Relaxed structures from a DFT study of Au at the Σ9 (114)[1-10] symmetric tilt grain boundary in bcc Mo

They can include metastable forms and reference structures, such as a clean host or a free molecule. Learned potentials proposed many of the starting structures, and made any amorphous part.

A periodic cell (1 Au and 127 Mo atoms), relaxed in r2SCAN:
128
Lattice="12.6031 0 0 0 12.6031 0 0 0 12.6031" pbc="T T T"
Au 0 0.001 -0.001
Mo 3.11 0.001 0
Mo 6.301 0.001 0
Mo 9.492 0 0
Mo 0 3.111 -0.001
Mo 6.301 3.151 -0.001
Mo 9.446 3.157 0
Mo 0 6.302 0
Mo 3.15 6.302 -0.001
Mo 6.301 6.302 0
Mo 9.452 6.302 0
Mo 3.156 9.447 -0.001
Mo 9.446 9.447 0.001
Mo -0.001 9.493 0
Mo 6.301 9.454 0
Mo 1.614 1.615 1.614
Mo 4.729 1.576 1.574
Mo 7.872 1.575 1.574
Mo 10.988 1.617 1.614
Mo 1.574 4.731 1.573
Mo 4.725 4.727 1.574
Mo 7.878 4.726 1.574
Mo 11.029 4.731 1.573
Mo 1.574 7.873 1.573
Mo 4.725 7.878 1.575
Mo 7.878 7.878 1.574
Mo 11.028 7.873 1.574
Mo 1.615 10.989 1.614
Mo 4.73 11.03 1.573
Mo 7.872 11.029 1.574
Mo 10.987 10.987 1.615
Mo -0.001 0.001 3.108
Mo 6.301 0.001 3.148
Mo 6.301 3.151 3.15
Mo 0 6.302 3.149
Mo 3.151 6.302 3.15
Mo 3.157 0 3.157
Mo 9.446 0.001 3.156
Mo 0.001 3.157 3.156
Mo 3.159 3.159 3.158
Mo 9.445 3.16 3.16
Mo 6.301 6.302 3.155
Mo 9.453 6.303 3.151
Mo 0 9.448 3.156
Mo 3.159 9.445 3.158
Mo 9.445 9.446 3.159
Mo 6.301 9.453 3.15
Mo 1.574 1.575 4.729
Mo 4.725 1.575 4.725
Mo 7.878 1.575 4.725
Mo 11.029 1.575 4.73
Mo 1.574 4.726 4.725
Mo 4.726 4.728 4.726
Mo 7.877 4.727 4.726
Mo 11.028 4.726 4.725
Mo 1.574 7.879 4.724
Mo 4.726 7.878 4.726
Mo 7.876 7.878 4.726
Mo 11.029 7.878 4.725
Mo 1.574 11.03 4.73
Mo 4.725 11.029 4.725
Mo 7.877 11.03 4.725
Mo 11.029 11.029 4.731
Mo 0 0.001 6.301
Mo 3.148 0.001 6.302
Mo 6.301 0.001 6.301
Mo 9.454 0.001 6.301
Mo 0 3.15 6.301
Mo 3.15 3.151 6.301
Mo 6.301 3.157 6.301
Mo 9.452 3.151 6.302
Mo 0 6.302 6.301
Mo 3.156 6.302 6.301
Mo 6.301 6.302 6.301
Mo 9.446 6.302 6.301
Mo 6.302 9.447 6.301
Mo -0.001 9.454 6.301
Mo 3.15 9.453 6.301
Mo 9.452 9.453 6.301
Mo 1.574 1.575 7.872
Mo 4.725 1.575 7.877
Mo 7.878 1.575 7.878
Mo 11.029 1.575 7.872
Mo 1.574 4.726 7.878
Mo 4.726 4.727 7.876
Mo 7.877 4.727 7.876
Mo 11.028 4.726 7.878
Mo 1.574 7.878 7.877
Mo 4.726 7.878 7.876
Mo 7.876 7.877 7.876
Mo 11.028 7.878 7.878
Mo 1.573 11.029 7.873
Mo 4.725 11.029 7.877
Mo 7.877 11.029 7.877
Mo 11.029 11.029 7.873
Mo 3.156 0 9.446
Mo 9.445 0.001 9.445
Mo -0.001 3.157 9.447
Mo 3.158 3.158 9.443
Mo 9.444 3.159 9.444
Mo 6.301 6.302 9.448
Mo 3.158 9.444 9.443
Mo 9.443 9.445 9.444
Mo 12.602 9.447 9.447
Mo 0 0.001 9.494
Mo 6.301 0.001 9.454
Mo 6.301 3.151 9.452
Mo -0.001 6.302 9.453
Mo 3.15 6.302 9.452
Mo 9.452 6.302 9.453
Mo 6.301 9.453 9.453
Mo 1.616 1.617 10.987
Mo 4.73 1.575 11.028
Mo 7.872 1.574 11.03
Mo 10.987 1.615 10.988
Mo 1.574 4.731 11.028
Mo 4.725 4.726 11.028
Mo 7.877 4.726 11.028
Mo 11.029 4.731 11.029
Mo 1.573 7.873 11.029
Mo 4.725 7.878 11.028
Mo 7.877 7.878 11.028
Mo 11.028 7.873 11.029
Mo 1.615 10.987 10.988
Mo 4.731 11.029 11.028
Mo 7.873 11.029 11.028
Mo 10.988 10.989 10.988
Mo 3.156 3.157 12.602

A periodic cell (1 Au and 128 Mo atoms), relaxed in r2SCAN:
129
Lattice="12.6031 0 0 0 12.6031 0 0 0 12.6031" pbc="T T T"
Mo 6.31 3.035 0.002
Mo 0.027 3.136 0.002
Mo 9.499 3.102 0.002
Mo 3.173 3.158 0.004
Mo 0.011 6.29 0.002
Mo 3.039 6.282 0.004
Mo 9.565 6.293 0.002
Mo 5.353 7.254 0.004
Mo 0.002 9.441 0.002
Mo 3.163 9.44 0.002
Mo 9.442 9.431 0.002
Mo 6.318 9.565 0
Mo 0.013 12.589 0.003
Mo 3.161 12.6 0.003
Mo 6.312 12.59 0.002
Mo 9.465 12.576 0.001
Mo 7.903 1.526 1.583
Mo 11.057 1.545 1.571
Mo 1.599 1.57 1.575
Mo 4.744 1.576 1.576
Mo 1.573 4.702 1.591
Mo 4.728 4.741 1.593
Mo 11.077 4.698 1.583
Mo 1.542 7.885 1.601
Mo 7.861 7.875 1.593
Mo 11.027 7.858 1.575
Mo 1.574 11.03 1.57
Mo 7.902 11.03 1.589
Mo 11.034 11.003 1.577
Mo 4.719 11.061 1.6
Mo 8.082 4.525 1.897
Mo 4.539 8.066 1.986
Mo 3.158 0.019 3.159
Mo 6.313 0.001 3.158
Mo 0.034 3.132 3.155
Mo 3.176 3.148 3.153
Mo 6.317 3.114 3.186
Mo 9.538 3.066 3.222
Mo 0 6.289 3.158
Mo 3.1 6.261 3.209
Mo 6.313 6.292 3.173
Mo 9.492 6.285 3.186
Mo 9.457 9.426 3.152
Mo 12.583 9.444 3.158
Mo 3.059 9.545 3.24
Mo 6.343 9.503 3.206
Mo 0.012 12.59 3.152
Mo 9.471 12.569 3.155
Mo 7.894 1.545 4.742
Mo 11.057 1.546 4.732
Mo 1.592 1.57 4.728
Mo 4.739 1.572 4.728
Mo 1.585 4.707 4.735
Mo 4.745 4.719 4.738
Mo 11.057 4.71 4.742
Mo 1.561 7.871 4.75
Mo 7.884 7.858 4.737
Mo 11.03 7.864 4.727
Mo 1.558 11.044 4.741
Mo 4.733 11.043 4.749
Mo 7.896 11.017 4.734
Mo 11.032 11.012 4.729
Mo 7.895 4.707 4.785
Mo 4.73 7.873 4.795
Mo 3.159 0.01 6.304
Mo 0.03 3.133 6.303
Mo 3.168 3.144 6.304
Mo 6.315 3.134 6.304
Mo 9.481 3.121 6.302
Mo 0.009 6.287 6.303
Mo 3.148 6.288 6.305
Mo 6.311 6.291 6.304
Mo 9.468 6.287 6.303
Mo 9.458 9.433 6.303
Mo 12.591 9.443 6.304
Mo 3.14 9.462 6.305
Mo 6.315 9.454 6.303
Mo 0.009 12.593 6.304
Mo 6.316 12.595 6.304
Mo 9.468 12.573 6.303
Mo 7.895 4.707 7.822
Mo 4.731 7.871 7.812
Mo 7.894 1.545 7.864
Mo 11.057 1.545 7.874
Mo 1.592 1.569 7.877
Mo 4.737 1.572 7.88
Mo 1.586 4.706 7.873
Mo 4.745 4.718 7.87
Mo 11.056 4.707 7.862
Mo 1.561 7.87 7.859
Mo 7.884 7.857 7.869
Mo 11.03 7.863 7.88
Mo 1.557 11.043 7.867
Mo 4.731 11.042 7.86
Mo 7.895 11.016 7.872
Mo 11.032 11.011 7.879
Mo 6.315 3.11 9.421
Mo 9.537 3.062 9.383
Mo 3.098 6.261 9.4
Mo 6.31 6.287 9.436
Mo 9.49 6.285 9.419
Mo 12.601 6.289 9.449
Mo 12.583 9.444 9.449
Mo 3.058 9.543 9.371
Mo 6.34 9.502 9.399
Mo 6.312 12.602 9.449
Mo 3.157 0.019 9.45
Mo 0.033 3.131 9.451
Mo 3.174 3.147 9.456
Mo 9.454 9.425 9.455
Mo 0.012 12.59 9.456
Mo 9.47 12.567 9.451
Mo 4.537 8.063 10.624
Mo 8.082 4.518 10.707
Mo 7.902 1.525 11.024
Mo 11.057 1.544 11.034
Mo 1.599 1.568 11.03
Mo 4.743 1.575 11.032
Mo 1.573 4.701 11.018
Mo 4.725 4.742 11.014
Mo 11.077 4.698 11.022
Mo 1.542 7.884 11.008
Mo 7.86 7.876 11.012
Mo 11.026 7.857 11.032
Mo 1.572 11.029 11.039
Mo 7.901 11.03 11.017
Mo 11.032 11.003 11.031
Mo 4.716 11.061 11.007
Au 7.001 5.599 12.6

A periodic cell (1 Au and 143 Mo atoms), relaxed in r2SCAN with the first 20 atoms held:
144
Lattice="8.9117 0 0 0 9.4523 0 0 0 27.2938" pbc="T T T"
Mo 1.114 3.699 0.082
Mo 5.57 3.699 0.082
Mo 3.342 8.425 0.082
Mo 7.798 8.425 0.082
Mo 1.114 1.07 0.304
Mo 5.57 1.07 0.304
Mo 3.342 5.796 0.304
Mo 7.798 5.796 0.304
Mo 3.342 3.192 1.466
Mo 7.798 3.192 1.466
Mo 1.114 7.918 1.466
Mo 5.57 7.918 1.466
Mo 3.342 0.528 25.355
Mo 7.798 0.528 25.355
Mo 1.114 5.255 25.355
Mo 5.57 5.255 25.355
Mo 3.342 3.078 26.033
Mo 7.798 3.078 26.033
Mo 1.114 7.804 26.033
Mo 5.57 7.804 26.033
Mo 3.343 0.627 2.09
Mo 7.798 0.626 2.091
Mo 1.114 5.351 2.09
Mo 5.571 5.353 2.087
Mo 1.116 2.664 2.861
Mo 5.572 2.664 2.863
Mo 3.342 7.389 2.863
Mo 7.8 7.389 2.864
Mo 1.116 0.065 3.558
Mo 5.571 0.064 3.557
Mo 3.343 4.789 3.56
Mo 7.8 4.789 3.56
Mo 3.343 2.132 4.354
Mo 7.799 2.133 4.353
Mo 1.115 6.86 4.351
Mo 5.571 6.86 4.35
Mo 5.572 4.259 5.049
Mo 1.116 4.258 5.055
Mo 3.343 8.984 5.052
Mo 7.8 8.984 5.053
Mo 1.115 1.632 5.814
Mo 5.571 1.628 5.814
Mo 3.344 6.352 5.816
Mo 7.799 6.352 5.817
Mo 3.345 3.738 6.535
Mo 7.797 3.738 6.534
Mo 1.116 8.464 6.526
Mo 5.571 8.466 6.527
Mo 3.339 1.095 7.328
Mo 7.803 1.095 7.328
Mo 1.114 5.817 7.324
Mo 5.57 5.824 7.322
Mo 1.114 3.206 8.042
Mo 5.571 3.212 8.015
Mo 3.344 7.935 8.029
Mo 7.796 7.936 8.029
Mo 1.114 0.588 8.778
Mo 5.569 0.588 8.781
Mo 3.341 5.305 8.787
Mo 7.798 5.305 8.787
Mo 3.336 2.701 9.513
Mo 7.804 2.702 9.513
Mo 1.115 7.416 9.477
Mo 5.57 7.429 9.495
Mo 3.342 0.041 10.301
Mo 7.799 0.04 10.301
Mo 1.114 4.76 10.306
Mo 5.57 4.776 10.285
Mo 1.115 2.159 11.037
Mo 5.571 2.184 10.966
Mo 3.347 6.893 11.004
Mo 7.795 6.893 11.004
Mo 1.115 8.895 11.635
Mo 3.348 4.202 11.733
Mo 7.793 4.203 11.732
Mo 5.571 8.925 11.694
Mo 3.406 1.672 12.399
Mo 7.737 1.673 12.397
Mo 1.115 6.4 12.381
Mo 5.571 6.395 12.38
Au 1.115 1.024 13.71
Mo 5.571 1.051 13.73
Mo 3.343 5.778 13.734
Mo 7.798 5.777 13.734
Mo 1.112 3.812 13.839
Mo 5.567 3.688 13.957
Mo 3.288 8.421 14.055
Mo 7.848 8.42 14.053
Mo 3.383 1.537 15.107
Mo 7.758 1.537 15.106
Mo 1.113 6.279 15.128
Mo 5.569 6.282 15.107
Mo 3.346 4.109 15.722
Mo 7.792 4.109 15.721
Mo 5.57 8.834 15.742
Mo 1.114 8.819 15.778
Mo 1.114 2.063 16.448
Mo 5.57 2.075 16.536
Mo 3.341 6.797 16.505
Mo 7.798 6.796 16.505
Mo 1.114 4.661 17.199
Mo 5.569 4.667 17.198
Mo 3.343 9.397 17.217
Mo 7.796 9.397 17.216
Mo 3.34 2.596 17.989
Mo 7.801 2.597 17.989
Mo 1.114 7.303 18.024
Mo 5.57 7.32 18.006
Mo 1.113 0.478 18.699
Mo 5.57 0.474 18.702
Mo 3.34 5.192 18.7
Mo 7.799 5.191 18.7
Mo 1.114 3.093 19.446
Mo 5.571 3.1 19.471
Mo 3.342 7.826 19.465
Mo 7.799 7.827 19.465
Mo 3.34 0.993 20.181
Mo 7.801 0.993 20.181
Mo 1.114 5.71 20.181
Mo 5.57 5.716 20.176
Mo 3.345 3.633 20.969
Mo 7.796 3.633 20.969
Mo 1.115 8.358 20.974
Mo 5.57 8.362 20.972
Mo 1.115 1.522 21.677
Mo 5.571 1.517 21.678
Mo 3.343 6.244 21.679
Mo 7.797 6.245 21.679
Mo 1.115 4.144 22.425
Mo 5.571 4.143 22.431
Mo 3.341 8.87 22.431
Mo 7.8 8.87 22.431
Mo 1.114 6.75 23.149
Mo 5.57 6.748 23.149
Mo 3.342 2.022 23.15
Mo 7.798 2.022 23.15
Mo 3.341 4.681 23.936
Mo 7.8 4.681 23.936
Mo 1.115 9.408 23.938
Mo 5.571 9.407 23.939
Mo 1.115 2.558 24.648
Mo 5.571 2.558 24.647
Mo 3.342 7.283 24.649
Mo 7.8 7.283 24.649

A periodic cell (1 Au and 143 Mo atoms), relaxed in r2SCAN with the first 20 atoms held:
144
Lattice="8.9117 0 0 0 9.4523 0 0 0 27.2938" pbc="T T T"
Mo 1.114 3.699 0.082
Mo 5.57 3.699 0.082
Mo 3.342 8.425 0.082
Mo 7.798 8.425 0.082
Mo 1.114 1.07 0.304
Mo 5.57 1.07 0.304
Mo 3.342 5.796 0.304
Mo 7.798 5.796 0.304
Mo 3.342 3.192 1.466
Mo 7.798 3.192 1.466
Mo 1.114 7.918 1.466
Mo 5.57 7.918 1.466
Mo 3.342 0.528 25.355
Mo 7.798 0.528 25.355
Mo 1.114 5.255 25.355
Mo 5.57 5.255 25.355
Mo 3.342 3.078 26.033
Mo 7.798 3.078 26.033
Mo 1.114 7.804 26.033
Mo 5.57 7.804 26.033
Mo 3.342 0.625 2.087
Mo 7.799 0.625 2.087
Mo 1.115 5.351 2.087
Mo 5.571 5.352 2.087
Mo 1.115 2.661 2.862
Mo 5.572 2.659 2.86
Mo 3.343 7.387 2.859
Mo 7.8 7.386 2.859
Mo 1.116 0.06 3.556
Mo 5.572 0.059 3.557
Mo 3.344 4.786 3.555
Mo 7.799 4.786 3.555
Mo 3.343 2.128 4.348
Mo 7.799 2.128 4.348
Mo 1.115 6.855 4.349
Mo 5.572 6.855 4.348
Mo 1.116 4.252 5.046
Mo 5.572 4.252 5.048
Mo 3.344 8.98 5.048
Mo 7.8 8.98 5.048
Mo 1.116 1.62 5.813
Mo 5.572 1.621 5.813
Mo 3.345 6.349 5.81
Mo 7.798 6.349 5.81
Mo 3.344 3.731 6.523
Mo 7.8 3.731 6.523
Mo 1.115 8.457 6.526
Mo 5.572 8.457 6.528
Mo 3.345 1.085 7.32
Mo 7.798 1.085 7.32
Mo 1.116 5.813 7.316
Mo 5.571 5.814 7.317
Mo 1.115 3.195 8.019
Mo 5.571 3.198 8.024
Mo 3.343 7.926 8.021
Mo 7.8 7.926 8.021
Mo 1.115 0.57 8.778
Mo 5.571 0.57 8.782
Mo 3.344 5.3 8.769
Mo 7.798 5.3 8.77
Mo 3.345 2.69 9.492
Mo 7.799 2.69 9.492
Mo 1.116 7.419 9.492
Mo 5.572 7.416 9.502
Mo 3.348 0.029 10.291
Mo 7.796 0.029 10.291
Mo 1.116 4.759 10.263
Mo 5.572 4.756 10.28
Mo 1.116 2.145 11
Mo 5.573 2.152 10.994
Mo 3.341 6.883 10.984
Mo 7.803 6.883 10.984
Mo 3.361 4.194 11.669
Mo 7.783 4.195 11.669
Mo 1.117 8.903 11.712
Mo 5.572 8.913 11.72
Mo 3.351 1.634 12.39
Mo 7.795 1.634 12.39
Mo 1.117 6.347 12.367
Mo 5.572 6.349 12.386
Mo 1.118 0.913 13.746
Mo 5.573 1.004 13.734
Au 1.114 3.692 13.711
Mo 3.343 5.726 13.738
Mo 7.803 5.727 13.738
Mo 5.569 3.63 13.936
Mo 3.315 8.35 13.869
Mo 7.823 8.35 13.875
Mo 3.342 1.554 15.112
Mo 7.801 1.554 15.112
Mo 1.116 6.267 15.143
Mo 5.571 6.28 15.097
Mo 5.57 8.841 15.745
Mo 3.352 4.122 15.795
Mo 7.788 4.122 15.794
Mo 1.114 8.827 15.76
Mo 1.115 2.08 16.5
Mo 5.57 2.067 16.504
Mo 3.341 6.796 16.52
Mo 7.8 6.796 16.52
Mo 1.114 4.676 17.241
Mo 5.571 4.667 17.202
Mo 3.346 9.396 17.2
Mo 7.795 9.397 17.2
Mo 3.346 2.604 18.007
Mo 7.796 2.604 18.007
Mo 1.115 7.332 18.009
Mo 5.57 7.327 17.995
Mo 1.114 0.482 18.706
Mo 5.57 0.477 18.705
Mo 3.342 5.207 18.721
Mo 7.798 5.208 18.72
Mo 1.115 3.098 19.475
Mo 5.571 3.103 19.466
Mo 3.341 7.832 19.472
Mo 7.8 7.832 19.471
Mo 3.344 0.991 20.176
Mo 7.797 0.991 20.177
Mo 1.115 5.721 20.183
Mo 5.571 5.719 20.176
Mo 3.343 3.636 20.978
Mo 7.799 3.636 20.978
Mo 1.115 8.361 20.976
Mo 5.571 8.363 20.972
Mo 1.115 1.521 21.681
Mo 5.57 1.522 21.68
Mo 7.796 6.25 21.685
Mo 3.345 6.25 21.685
Mo 1.115 4.145 22.435
Mo 5.57 4.144 22.434
Mo 3.343 8.873 22.433
Mo 7.799 8.873 22.433
Mo 3.342 2.023 23.15
Mo 7.798 2.023 23.15
Mo 5.57 6.75 23.149
Mo 1.114 6.75 23.15
Mo 3.343 4.683 23.942
Mo 7.798 4.683 23.941
Mo 1.115 9.41 23.94
Mo 5.571 9.409 23.938
Mo 1.115 2.559 24.649
Mo 5.571 2.557 24.651
Mo 3.342 7.285 24.651
Mo 7.799 7.285 24.651

A periodic cell (1 Au and 143 Mo atoms), relaxed in r2SCAN with the first 20 atoms held:
144
Lattice="8.9117 0 0 0 9.4523 0 0 0 27.2938" pbc="T T T"
Mo 1.114 3.699 0.082
Mo 5.57 3.699 0.082
Mo 3.342 8.425 0.082
Mo 7.798 8.425 0.082
Mo 1.114 1.07 0.304
Mo 5.57 1.07 0.304
Mo 3.342 5.796 0.304
Mo 7.798 5.796 0.304
Mo 3.342 3.192 1.466
Mo 7.798 3.192 1.466
Mo 1.114 7.918 1.466
Mo 5.57 7.918 1.466
Mo 3.342 0.528 25.355
Mo 7.798 0.528 25.355
Mo 1.114 5.255 25.355
Mo 5.57 5.255 25.355
Mo 3.342 3.078 26.033
Mo 7.798 3.078 26.033
Mo 1.114 7.804 26.033
Mo 5.57 7.804 26.033
Mo 3.342 0.624 2.09
Mo 7.798 0.624 2.089
Mo 1.114 5.351 2.085
Mo 5.57 5.351 2.085
Mo 1.115 2.66 2.863
Mo 5.57 2.661 2.862
Mo 3.343 7.385 2.863
Mo 7.798 7.386 2.864
Mo 1.115 0.06 3.558
Mo 5.57 0.061 3.558
Mo 3.343 4.785 3.56
Mo 7.798 4.786 3.557
Mo 3.342 2.128 4.35
Mo 7.798 2.128 4.347
Mo 1.114 6.855 4.347
Mo 5.57 6.856 4.347
Mo 1.114 4.254 5.046
Mo 5.57 4.254 5.047
Mo 3.342 8.978 5.051
Mo 7.799 8.979 5.05
Mo 1.116 1.62 5.816
Mo 5.568 1.62 5.816
Mo 3.341 6.347 5.818
Mo 7.798 6.347 5.817
Mo 3.341 3.732 6.533
Mo 7.797 3.733 6.525
Mo 1.114 8.459 6.526
Mo 5.569 8.459 6.526
Mo 3.341 1.084 7.323
Mo 7.797 1.086 7.313
Mo 1.114 5.818 7.311
Mo 5.568 5.818 7.311
Mo 1.112 3.203 8.017
Mo 5.569 3.203 8.018
Mo 3.341 7.927 8.032
Mo 7.796 7.927 8.027
Mo 1.114 0.569 8.792
Mo 5.565 0.569 8.793
Mo 3.34 5.294 8.794
Mo 7.796 5.299 8.789
Mo 3.34 2.683 9.511
Mo 7.796 2.694 9.482
Mo 1.116 7.42 9.495
Mo 5.564 7.42 9.495
Mo 3.341 0.03 10.309
Mo 7.796 0.03 10.27
Mo 1.112 4.77 10.272
Mo 5.568 4.77 10.271
Mo 1.119 2.157 10.974
Mo 5.56 2.157 10.975
Mo 3.34 6.88 10.994
Mo 7.796 6.9 10.997
Mo 3.341 4.191 11.746
Mo 7.796 4.195 11.729
Mo 1.115 8.932 11.765
Mo 5.567 8.933 11.766
Mo 7.797 1.617 12.332
Mo 3.339 1.661 12.44
Mo 1.109 6.358 12.379
Mo 5.572 6.358 12.38
Mo 1.041 3.736 13.435
Mo 5.638 3.739 13.432
Mo 3.339 8.386 13.534
Mo 1.073 1.106 13.734
Mo 5.611 1.107 13.734
Mo 3.341 5.769 13.776
Mo 7.799 5.794 13.771
Mo 7.793 8.441 13.923
Mo 7.797 1.609 15.102
Mo 1.115 6.309 15.125
Mo 5.568 6.308 15.126
Au 3.342 1.334 15.179
Mo 3.341 4.09 15.706
Mo 1.129 8.867 15.75
Mo 5.553 8.867 15.748
Mo 7.796 4.159 15.781
Mo 1.049 2.102 16.5
Mo 5.633 2.102 16.502
Mo 3.341 6.808 16.511
Mo 7.797 6.825 16.507
Mo 1.123 4.678 17.191
Mo 5.559 4.678 17.191
Mo 7.797 9.41 17.189
Mo 3.341 9.319 17.348
Mo 3.341 2.58 17.941
Mo 7.797 2.619 18.021
Mo 1.099 7.324 18.002
Mo 5.583 7.324 18.002
Mo 1.11 0.48 18.715
Mo 5.572 0.48 18.715
Mo 3.342 5.193 18.692
Mo 7.797 5.206 18.717
Mo 1.12 3.105 19.459
Mo 5.562 3.105 19.46
Mo 3.341 7.812 19.485
Mo 7.797 7.833 19.467
Mo 3.341 0.999 20.195
Mo 7.797 0.995 20.173
Mo 1.115 5.714 20.172
Mo 5.567 5.713 20.172
Mo 3.342 3.624 20.953
Mo 7.798 3.637 20.977
Mo 1.114 8.361 20.975
Mo 5.57 8.361 20.975
Mo 1.113 1.523 21.68
Mo 5.571 1.523 21.68
Mo 3.342 6.239 21.683
Mo 7.798 6.25 21.683
Mo 1.113 4.143 22.432
Mo 5.571 4.143 22.431
Mo 3.342 8.87 22.433
Mo 7.798 8.872 22.435
Mo 7.798 2.022 23.149
Mo 1.114 6.747 23.149
Mo 5.571 6.747 23.149
Mo 3.342 2.026 23.152
Mo 3.342 4.681 23.931
Mo 7.799 4.683 23.94
Mo 1.115 9.409 23.939
Mo 5.57 9.409 23.939
Mo 1.115 2.558 24.648
Mo 5.571 2.558 24.649
Mo 3.343 7.282 24.653
Mo 7.799 7.284 24.652

A periodic cell (1 Au and 143 Mo atoms), relaxed in r2SCAN with the first 20 atoms held:
144
Lattice="8.9117 0 0 0 9.4523 0 0 0 27.2938" pbc="T T T"
Mo 1.114 3.699 0.082
Mo 5.57 3.699 0.082
Mo 3.342 8.425 0.082
Mo 7.798 8.425 0.082
Mo 1.114 1.07 0.304
Mo 5.57 1.07 0.304
Mo 3.342 5.796 0.304
Mo 7.798 5.796 0.304
Mo 3.342 3.192 1.466
Mo 7.798 3.192 1.466
Mo 1.114 7.918 1.466
Mo 5.57 7.918 1.466
Mo 3.342 0.528 25.355
Mo 7.798 0.528 25.355
Mo 1.114 5.255 25.355
Mo 5.57 5.255 25.355
Mo 3.342 3.078 26.033
Mo 7.798 3.078 26.033
Mo 1.114 7.804 26.033
Mo 5.57 7.804 26.033
Mo 3.342 0.621 2.085
Mo 7.798 0.62 2.086
Mo 1.113 5.345 2.086
Mo 5.57 5.346 2.086
Mo 1.115 2.652 2.86
Mo 5.571 2.651 2.86
Mo 3.342 7.377 2.859
Mo 7.799 7.377 2.858
Mo 1.115 0.048 3.557
Mo 5.571 0.048 3.557
Mo 3.343 4.774 3.556
Mo 7.798 4.774 3.556
Mo 3.342 2.114 4.344
Mo 7.798 2.115 4.342
Mo 1.114 6.841 4.341
Mo 5.57 6.841 4.341
Mo 1.115 4.235 5.044
Mo 5.57 4.235 5.044
Mo 3.343 8.961 5.044
Mo 7.798 8.962 5.042
Mo 1.113 1.6 5.811
Mo 5.57 1.599 5.811
Mo 3.342 6.327 5.812
Mo 7.797 6.327 5.81
Mo 3.341 3.707 6.523
Mo 7.798 3.709 6.523
Mo 1.115 8.436 6.524
Mo 5.569 8.435 6.524
Mo 3.341 1.06 7.309
Mo 7.797 1.062 7.304
Mo 1.114 5.789 7.301
Mo 5.568 5.789 7.301
Mo 1.115 3.169 8.017
Mo 5.568 3.169 8.017
Mo 3.341 7.897 8.017
Mo 7.797 7.901 8.01
Mo 1.114 0.535 8.788
Mo 5.567 0.535 8.788
Mo 3.341 5.261 8.786
Mo 7.797 5.26 8.78
Mo 3.341 2.654 9.491
Mo 7.797 2.652 9.491
Mo 1.115 7.377 9.486
Mo 5.568 7.378 9.486
Mo 1.11 4.728 10.259
Mo 5.572 4.728 10.259
Mo 3.341 9.447 10.277
Mo 7.797 9.45 10.267
Mo 7.798 6.856 10.949
Mo 1.114 2.119 10.98
Mo 5.569 2.119 10.98
Mo 3.342 6.84 10.982
Mo 3.342 4.147 11.737
Mo 7.798 4.155 11.725
Mo 1.115 8.872 11.741
Mo 5.57 8.872 11.741
Mo 3.343 1.558 12.373
Mo 7.798 1.579 12.377
Mo 1.106 6.292 12.379
Mo 5.579 6.292 12.379
Mo 1.142 3.659 13.406
Mo 5.54 3.658 13.407
Mo 7.796 8.365 13.389
Mo 3.34 8.364 13.558
Mo 7.8 5.813 13.713
Mo 1.112 1.028 13.773
Mo 5.576 1.028 13.773
Mo 3.345 5.743 13.77
Mo 7.8 1.441 15.119
Mo 3.344 1.622 15.111
Mo 1.115 6.308 15.135
Mo 5.573 6.306 15.136
Au 7.792 4.055 15.677
Mo 3.342 4.161 15.821
Mo 1.123 8.857 15.785
Mo 5.562 8.857 15.786
Mo 1.093 2.136 16.499
Mo 5.591 2.136 16.499
Mo 3.342 6.844 16.489
Mo 7.798 6.862 16.497
Mo 1.131 4.725 17.245
Mo 5.55 4.724 17.247
Mo 7.797 9.434 17.223
Mo 3.342 9.451 17.194
Mo 3.342 2.636 17.999
Mo 1.114 7.369 18.011
Mo 5.57 7.369 18.012
Mo 7.799 2.608 18.053
Mo 1.12 0.513 18.715
Mo 5.564 0.513 18.716
Mo 3.342 5.245 18.728
Mo 7.798 5.229 18.697
Mo 1.114 3.133 19.477
Mo 5.57 3.133 19.477
Mo 3.342 7.856 19.463
Mo 7.798 7.86 19.47
Mo 3.342 1.016 20.174
Mo 7.798 1.006 20.194
Mo 1.109 5.746 20.187
Mo 5.575 5.746 20.187
Mo 3.342 3.658 20.972
Mo 7.798 3.653 20.983
Mo 1.115 8.385 20.982
Mo 5.57 8.385 20.981
Mo 1.116 1.542 21.684
Mo 5.569 1.543 21.685
Mo 3.342 6.269 21.681
Mo 7.798 6.262 21.667
Mo 1.114 4.163 22.437
Mo 5.571 4.163 22.436
Mo 3.342 8.886 22.431
Mo 7.798 8.886 22.436
Mo 3.343 2.037 23.148
Mo 7.798 2.036 23.15
Mo 1.115 6.762 23.154
Mo 5.569 6.762 23.154
Mo 3.343 4.691 23.942
Mo 7.799 4.691 23.942
Mo 1.116 9.42 23.944
Mo 5.57 9.42 23.944
Mo 7.799 7.29 24.645
Mo 1.114 2.564 24.653
Mo 5.571 2.564 24.654
Mo 3.343 7.289 24.651
